Relaxed point defects in GdBO3 (C2/c)

Each is one defect in a periodic cell, named by the atoms that it adds and removes. Nearby atoms may have rearranged, and its site needn't be the most stable one. Unless it was free, the lattice is the bulk crystal's, which may come from another functional.

One interstitial H atom (B12Gd12HO36, net moment 1 μB), relaxed in r2SCAN with the lattice free:
61
Lattice="11.4934 0.0009 0.0128 -11.4929 6.6463 -0.0132 -9.5227 9.9695 8.8924" pbc="T T T"
Gd -0.987 1.714 0.007
Gd 2.879 1.659 0.011
Gd -6.735 5.027 0.002
O -4.697 3.927 0.937
O -10.445 7.253 0.936
O -0.958 3.79 0.975
O 2.787 3.929 1.017
O -6.708 7.103 0.977
O -2.958 7.25 1.007
B 6.179 3.563 2.206
O 4.806 4.19 2.232
B -0.94 4.518 2.226
O -2.167 5.388 2.243
O 0.286 5.39 2.211
B 0.431 6.89 2.203
O -0.941 7.518 2.228
B -6.688 7.838 2.221
O -7.915 8.711 2.242
O -5.461 8.709 2.2
B 3.431 3.565 2.262
B -2.314 6.888 2.253
O 6.823 3.923 3.453
O -6.669 7.106 3.465
O -2.929 7.25 3.511
O 1.073 7.254 3.454
O -12.415 10.426 3.454
O -8.676 10.575 3.506
Gd 4.854 5.029 4.449
Gd -4.759 8.304 4.447
Gd -14.37 11.58 4.441
Gd 0.989 4.991 4.457
Gd -8.619 8.263 4.455
Gd -0.894 8.355 4.451
O 2.931 6.185 5.435
O -10.597 9.398 5.449
O -6.588 9.356 5.388
O -2.847 9.505 5.432
O -16.344 12.689 5.441
O -12.352 12.672 5.379
B -7.199 9.726 6.645
B -12.967 13.038 6.637
O -4.062 7.903 6.693
O -1.611 7.893 6.659
B -2.834 8.772 6.676
O -8.58 9.111 6.671
B -9.946 9.751 6.697
O -9.787 11.246 6.689
O -7.333 11.223 6.652
B -8.551 12.102 6.67
O -14.336 12.416 6.662
B -15.704 13.049 6.689
H -10.499 13.87 6.742
O -6.562 9.358 7.892
O -2.811 9.504 7.922
O -12.33 12.668 7.888
O -8.522 12.829 7.92
O 0.924 9.403 7.97
O -4.824 12.69 7.96
Gd -2.788 11.58 8.897
Gd -8.53 14.909 8.887
Gd -12.391 14.955 8.886
